Monoclinic Ba2Ag5AsSe5S from first principles

This crystal was built from Ba2Ag5BiS6 (C2/m; itself a constructed crystal) by replacing 83.3% of the S by Se in an ordered pattern, then replacing Bi by As.

How was it computed?
Structure relaxed by r2SCAN in a DFT program. Also run on that structure: the hybrid HSE06. Relaxed separately: PBEsol.

Computing times, on virtual CPUs of a shared AMD EPYC server
Method | k-points | One run
r2SCAN | 6×6×2 | 81 s on 2 CPUs
PBEsol | 6×6×2 | 1.7 min on 1 CPU
r2SCAN+rVV10 | 6×6×2 | 47 s on 2 CPUs
HSE06 | 5×5×2 | 4.7 min on 4 CPUs
DD-RSH-CAM+SOC | 3×3×1 | 6.3 min on 4 CPUs
One run is the wall time to compute the 14-atom cell from scratch, at fixed geometry with those k-points, plus any analysis of its bands, orbitals and charges, which differs between methods. One run of DD-RSH-CAM+SOC leaves out the run for its permittivity. Semilocal runs correct the energies, forces and stresses of HSE06 for a coarse k-mesh, and a single run's time leaves them out.

A machine-learned potential finds that this structure, once disturbed, distorts and gains at least 34 meV per atom. The formation energy's elemental references include the S8 molecule. The HSE06 k-mesh is coarse, which can put its gap about 0.05 eV off.

Where are the atoms?
The crystal is monoclinic (Cm). Its primitive cell in POSCAR format:
Ba2Ag5AsSe5S
1.0
7.0018 -2.1382 0.0529
7.0018 2.1382 0.0529
-0.985 0 11.6387
Se S Ag Ba As
5 1 5 2 1
Direct
0.1014 0.1014 0.4639
0.1703 0.1703 0.1164
0.8474 0.8474 0.9088
0.4101 0.4101 0.2881
0.5865 0.5865 0.7585
0.8622 0.8622 0.5459
0.0262 0.0262 0.9659
0.9994 0.9994 0.2046
0.9748 0.9748 0.7263
0.3973 0.3973 0.0379
0.6607 0.6607 0.9717
0.254 0.254 0.7062
0.7285 0.7285 0.3167
0.4813 0.4813 0.489

What does the calculation predict?
Band gap (eV): r2SCAN gives 0.57, HSE06 gives 1.02, PBEsol gives 0.38
Formation energy (eV/atom): r2SCAN gives −0.750, PBEsol gives −0.629
Volume per atom (Å³): r2SCAN gives 24.91, PBEsol gives 23.62
Harmonic-mean electron mass (m_e): r2SCAN gives 0.532, HSE06 gives 0.502

In r2SCAN the gap is indirect; the valence edge is mainly Se p and Ag d.

What is known of its stability?
At 0 K, r2SCAN finds it unstable, with imaginary vibration at the zone centre (down to 157i cm⁻¹).